Relaxed structures from a DFT study of Fe on Ga's site at the I1 stacking fault on (0001) in GaN (P63mc)

They can include metastable forms and reference structures, such as a clean host or a free molecule. Learned potentials proposed many of the starting structures, and made any amorphous part.

A guest at one site (FeGa107N108, net moment 5 μB), relaxed in r2SCAN:
216
Lattice="9.551 -5.5143 0 0 11.0286 0 -1.5918 0.9191 23.3344" pbc="T T T"
Ga 0 0 -0.002
Ga 6.368 0 -0.002
Ga 3.184 5.514 -0.002
N 4.776 -2.757 1.95
N 7.96 -2.757 1.95
N 3.184 0 1.949
N 1.592 2.757 1.949
N 4.776 2.757 1.949
N 7.96 2.757 1.95
N 0.001 5.514 1.95
N 0.001 0 1.95
N 6.368 0 1.95
N 3.184 5.514 1.95
N 6.368 5.514 1.95
N 1.592 8.271 1.95
Ga 6.368 -3.676 2.59
Ga 1.593 -0.919 2.589
Ga 4.776 -0.919 2.589
Ga 7.96 -0.919 2.59
Ga 0.001 1.838 2.589
Ga 3.184 1.838 2.589
Ga 6.368 1.838 2.589
Ga 1.592 4.595 2.589
Ga 4.776 4.595 2.589
Ga 7.96 4.595 2.59
Ga 0.001 7.352 2.59
Ga 3.184 7.352 2.59
N 6.368 -3.676 4.542
N 1.592 -0.919 4.542
N 4.776 -0.919 4.542
N 7.96 -0.919 4.542
N 0.001 1.838 4.542
N 3.184 1.838 4.542
N 6.368 1.838 4.542
N 1.592 4.595 4.542
N 4.776 4.595 4.542
N 7.96 4.595 4.542
N 0.001 7.352 4.542
N 3.184 7.352 4.542
Ga 4.776 -2.757 5.182
Ga 7.96 -2.757 5.182
Ga 0.001 0 5.182
Ga 3.184 0 5.182
Ga 6.368 0 5.181
Ga 1.592 2.757 5.181
Ga 4.776 2.757 5.182
Ga 7.96 2.757 5.182
Ga 0.001 5.514 5.182
Ga 3.184 5.514 5.182
Ga 6.368 5.514 5.182
Ga 1.592 8.271 5.182
N 4.776 -2.757 7.134
N 7.96 -2.757 7.134
N 0 0 7.134
N 3.184 0 7.134
N 6.368 0 7.134
N 1.592 2.757 7.134
N 4.776 2.757 7.134
N 7.96 2.757 7.134
N 0.001 5.514 7.134
N 3.184 5.514 7.134
N 6.368 5.514 7.134
N 1.592 8.271 7.134
Ga 6.368 -3.677 7.774
Ga 1.592 -0.919 7.774
Ga 4.776 -0.919 7.774
Ga 7.96 -0.919 7.774
Ga 0.001 1.838 7.774
Ga 3.184 1.838 7.774
Ga 6.368 1.838 7.774
Ga 1.592 4.595 7.774
Ga 4.776 4.595 7.774
Ga 7.96 4.595 7.774
Ga 0.001 7.352 7.774
Ga 3.184 7.352 7.774
N 6.368 -3.677 9.726
N 1.592 -0.919 9.727
N 4.777 -0.919 9.726
N 7.96 -0.919 9.726
N 0.001 1.838 9.726
N 3.184 1.838 9.726
N 6.368 1.837 9.726
N 1.592 4.595 9.726
N 4.776 4.595 9.727
N 7.959 4.595 9.726
N 0.001 7.353 9.726
N 3.184 7.353 9.726
Ga 4.776 -2.757 10.365
Ga 7.959 -2.758 10.364
Ga 0 0 10.364
Ga 3.185 0 10.364
Ga 6.368 -0.001 10.365
Ga 1.592 2.757 10.364
Ga 4.776 2.756 10.364
Ga 7.96 2.757 10.365
Ga 0.001 5.515 10.364
Ga 3.184 5.515 10.364
Ga 6.367 5.514 10.365
Ga 1.592 8.272 10.365
N 4.776 -2.758 12.319
N 7.958 -2.759 12.318
N 3.186 -0.001 12.318
N 6.368 -0.001 12.32
N 1.592 2.757 12.319
N 4.777 2.756 12.318
N 7.96 2.757 12.319
N 0.001 5.515 12.318
N 3.184 5.515 12.318
N 6.367 5.514 12.32
N 1.592 8.272 12.319
N -0.001 11.028 12.318
Ga 7.959 -4.596 12.962
Ga 3.184 -1.838 12.962
Ga 6.368 -1.839 12.962
Ga 1.592 0.916 12.959
Ga 4.776 0.918 12.962
Ga 7.96 0.919 12.962
Ga -0.002 3.677 12.959
Ga 3.186 3.677 12.959
Ga 6.368 3.675 12.962
Ga 1.592 6.434 12.962
Ga 4.776 6.433 12.962
Ga 0 9.19 12.962
N 7.959 -4.596 14.914
N 6.364 -1.838 14.915
N 1.592 0.899 14.908
N 4.776 0.918 14.914
N 7.958 0.922 14.915
N -0.017 3.685 14.909
N 3.2 3.685 14.909
N 6.371 3.676 14.915
N 1.592 6.433 14.914
N 4.778 6.436 14.915
N -0.001 9.187 14.915
N 3.185 9.187 14.915
Ga 4.776 -2.757 15.556
Ga 7.956 -2.759 15.555
Ga 3.187 -0.003 15.555
Ga 6.369 -0.001 15.554
Fe 1.592 2.756 15.553
Ga 4.779 2.756 15.555
Ga 7.959 2.757 15.556
Ga -0.001 5.517 15.555
Ga 3.185 5.517 15.555
Ga 6.367 5.513 15.554
Ga 1.592 8.272 15.554
Ga -0.003 11.025 15.555
N 4.776 -2.758 17.508
N 7.958 -2.757 17.507
N 3.184 -0.002 17.507
N 6.367 0 17.507
N 1.592 2.757 17.519
N 4.777 2.757 17.507
N 7.96 2.757 17.508
N 0 5.515 17.507
N 3.185 5.515 17.507
N 6.368 5.514 17.507
N 1.592 8.271 17.507
N 0 11.027 17.507
Ga 7.96 -4.596 18.147
Ga 6.367 -1.838 18.148
Ga 1.592 0.915 18.148
Ga 4.776 0.919 18.147
Ga 7.959 0.919 18.148
Ga -0.003 3.678 18.148
Ga 3.187 3.678 18.148
Ga 6.369 3.676 18.148
Ga 1.592 6.433 18.147
Ga 4.777 6.433 18.148
Ga 0.001 9.189 18.148
Ga 3.184 9.189 18.148
N 7.96 -4.596 20.1
N 3.184 -1.839 20.1
N 6.367 -1.838 20.1
N 1.592 0.917 20.101
N 4.776 0.919 20.1
N 7.959 0.919 20.1
N -0.001 3.677 20.101
N 3.186 3.677 20.101
N 6.368 3.676 20.1
N 1.592 6.433 20.1
N 4.776 6.433 20.1
N 0 9.19 20.1
Ga 4.776 -2.758 20.74
Ga 7.959 -2.758 20.74
Ga 0 -0.001 20.74
Ga 3.185 -0.001 20.74
Ga 6.368 0 20.74
Ga 1.592 2.757 20.736
Ga 4.777 2.757 20.74
Ga 7.96 2.757 20.74
Ga 0 5.515 20.74
Ga 3.184 5.515 20.74
Ga 6.368 5.514 20.74
Ga 1.592 8.271 20.74
N 4.776 -2.757 22.692
N 7.96 -2.758 22.692
N 0 0 22.693
N 3.185 0 22.693
N 6.368 0 22.692
N 1.592 2.757 22.69
N 4.776 2.757 22.692
N 7.96 2.757 22.692
N 0.001 5.514 22.692
N 3.184 5.514 22.693
N 6.368 5.514 22.692
N 1.592 8.271 22.692
Ga 3.184 -1.838 23.332
Ga 6.368 -1.838 23.332
Ga 1.592 0.919 23.331
Ga 0.001 3.676 23.331
Ga 3.184 3.676 23.331
Ga 6.368 3.676 23.332
Ga -1.591 6.433 23.332
Ga 4.776 6.433 23.332
Ga 0.001 9.19 23.332

A guest at one site (FeGa107N108, net moment 5 μB), relaxed in r2SCAN:
216
Lattice="9.551 -5.5143 0 0 11.0286 0 -1.5918 0.9191 23.3344" pbc="T T T"
N 4.776 -2.758 1.949
N 7.959 -2.756 1.949
N 3.185 -0.001 1.949
N 1.592 2.758 1.95
N 4.775 2.757 1.949
N 7.958 2.756 1.949
N 0 5.514 1.949
N 6.366 5.514 1.949
N 1.592 8.27 1.95
N 0 0 1.961
N 6.367 0 1.95
N 3.183 5.514 1.95
Ga 6.367 -3.677 2.589
Ga 1.595 -0.921 2.59
Ga 4.776 -0.92 2.59
Ga 7.959 -0.918 2.59
Ga 0 1.841 2.59
Ga 3.183 1.838 2.589
Ga 6.366 1.837 2.59
Ga 1.591 4.596 2.59
Ga 4.775 4.594 2.59
Ga 7.956 4.593 2.59
Ga 0 7.352 2.589
Ga 3.184 7.352 2.59
N 6.367 -3.676 4.542
N 1.593 -0.92 4.544
N 4.776 -0.919 4.542
N 7.959 -0.919 4.542
N 0 1.84 4.544
N 3.183 1.838 4.542
N 6.367 1.838 4.542
N 1.592 4.595 4.542
N 4.775 4.595 4.542
N 7.957 4.594 4.544
N 0 7.352 4.542
N 3.184 7.352 4.542
Ga 4.775 -2.757 5.182
Ga 7.958 -2.757 5.182
Ga 0 0 5.179
Ga 3.184 0 5.182
Ga 6.367 0 5.182
Ga 1.592 2.757 5.182
Ga 4.775 2.757 5.182
Ga 7.959 2.756 5.182
Ga 0 5.514 5.182
Ga 3.183 5.514 5.182
Ga 6.366 5.514 5.182
Ga 1.592 8.27 5.182
N 4.775 -2.757 7.134
N 7.959 -2.757 7.135
N 0 0 7.133
N 3.184 0 7.135
N 6.367 0 7.134
N 1.592 2.757 7.135
N 4.775 2.757 7.134
N 7.959 2.757 7.135
N 0 5.514 7.134
N 3.183 5.514 7.134
N 6.367 5.514 7.135
N 1.592 8.271 7.135
Ga 6.367 -3.676 7.774
Ga 1.591 -0.919 7.773
Ga 4.775 -0.919 7.774
Ga 7.959 -0.919 7.774
Ga 0 1.837 7.773
Ga 3.184 1.838 7.774
Ga 6.367 1.838 7.774
Ga 1.592 4.595 7.774
Ga 4.775 4.595 7.774
Ga 7.959 4.595 7.773
Ga 0 7.352 7.774
Ga 3.183 7.352 7.774
N 6.367 -3.676 9.727
N 1.592 -0.919 9.726
N 4.775 -0.919 9.727
N 7.959 -0.919 9.727
N 0 1.838 9.726
N 3.183 1.838 9.727
N 6.367 1.838 9.727
N 1.592 4.595 9.727
N 4.775 4.595 9.727
N 7.959 4.595 9.726
N 0 7.352 9.727
N 3.184 7.352 9.727
Ga 4.775 -2.757 10.365
Ga 7.959 -2.757 10.365
Ga 0 0 10.364
Ga 3.183 0 10.364
Ga 6.367 0 10.365
Ga 1.591 2.757 10.365
Ga 4.775 2.757 10.365
Ga 7.959 2.757 10.364
Ga 0 5.514 10.365
Ga 3.183 5.514 10.365
Ga 6.367 5.514 10.365
Ga 1.592 8.271 10.364
N 4.775 -2.757 12.319
N 7.959 -2.757 12.319
N 0 0 12.319
N 3.183 0 12.319
N 6.367 0 12.319
N 1.592 2.757 12.319
N 4.775 2.757 12.319
N 7.959 2.757 12.319
N 0 5.514 12.319
N 3.183 5.514 12.319
N 6.367 5.514 12.319
N 1.592 8.271 12.319
Ga 7.959 -4.596 12.961
Ga 3.183 -1.838 12.961
Ga 6.367 -1.838 12.961
Ga 1.592 0.919 12.961
Ga 4.775 0.919 12.961
Ga 7.959 0.919 12.961
Ga 0 3.676 12.961
Ga 3.183 3.676 12.961
Ga 6.367 3.676 12.961
Ga 1.592 6.433 12.961
Ga 4.775 6.433 12.961
Ga 0 9.19 12.961
N 7.959 -4.596 14.914
N 3.183 -1.838 14.913
N 6.367 -1.838 14.914
N 1.592 0.919 14.913
N 4.775 0.919 14.913
N 7.959 0.919 14.913
N 0 3.676 14.914
N 3.183 3.676 14.913
N 6.367 3.676 14.914
N 1.592 6.433 14.913
N 4.775 6.433 14.914
N 0 9.19 14.914
Ga 4.775 -2.757 15.553
Ga 7.959 -2.757 15.553
Ga 0 0 15.553
Ga 3.183 0 15.553
Ga 6.367 0 15.553
Ga 1.592 2.757 15.553
Ga 4.775 2.757 15.553
Ga 7.959 2.757 15.553
Ga 0 5.514 15.553
Ga 3.183 5.514 15.553
Ga 6.367 5.514 15.553
Ga 1.592 8.271 15.553
N 4.775 -2.757 17.505
N 7.959 -2.757 17.506
N 0 0 17.506
N 3.184 0 17.505
N 6.367 0 17.505
N 1.592 2.757 17.505
N 4.775 2.757 17.505
N 7.959 2.756 17.505
N 0 5.514 17.505
N 3.183 5.514 17.505
N 6.367 5.514 17.506
N 1.592 8.271 17.505
Ga 7.959 -4.595 18.145
Ga 3.183 -1.838 18.146
Ga 6.366 -1.838 18.144
Ga 1.592 0.919 18.145
Ga 4.775 0.919 18.146
Ga 7.959 0.918 18.146
Ga 0 3.676 18.144
Ga 3.184 3.676 18.146
Ga 6.367 3.675 18.145
Ga 1.592 6.433 18.146
Ga 4.775 6.433 18.145
Ga 0 9.19 18.144
N 7.959 -4.596 20.098
N 3.183 -1.838 20.098
N 6.365 -1.838 20.097
N 1.593 0.92 20.097
N 4.775 0.919 20.098
N 7.959 0.918 20.098
N 0.001 3.676 20.097
N 3.184 3.676 20.098
N 6.367 3.674 20.097
N 1.592 6.433 20.098
N 4.774 6.434 20.097
N -0.001 9.189 20.097
Ga 4.775 -2.757 20.738
Ga 7.959 -2.755 20.735
Ga 0.002 -0.002 20.735
Ga 3.184 0 20.738
Ga 6.367 0 20.739
Ga 1.592 2.757 20.738
Ga 4.775 2.757 20.738
Ga 7.959 2.756 20.738
Ga 0 5.514 20.739
Ga 3.183 5.514 20.739
Ga 6.365 5.513 20.735
Ga 1.591 8.271 20.739
N 4.775 -2.757 22.691
N 7.959 -2.738 22.685
N 0.016 -0.01 22.685
N 3.187 -0.001 22.691
N 6.366 0.003 22.691
N 1.592 2.757 22.691
N 4.773 2.754 22.691
N 7.959 2.756 22.691
N 0.001 5.517 22.691
N 3.18 5.514 22.691
N 6.35 5.504 22.685
N 1.594 8.268 22.691
Ga 3.183 -1.838 23.33
Ga 6.365 -1.836 23.331
Fe -1.592 0.919 23.329
Ga 1.595 0.92 23.331
Ga 4.775 0.919 23.332
Ga 0.002 3.679 23.331
Ga 3.184 3.676 23.33
Ga 6.366 3.672 23.331
Ga -1.592 6.432 23.33
Ga 1.592 6.433 23.332
Ga 4.772 6.434 23.331
Ga 0.001 9.187 23.331
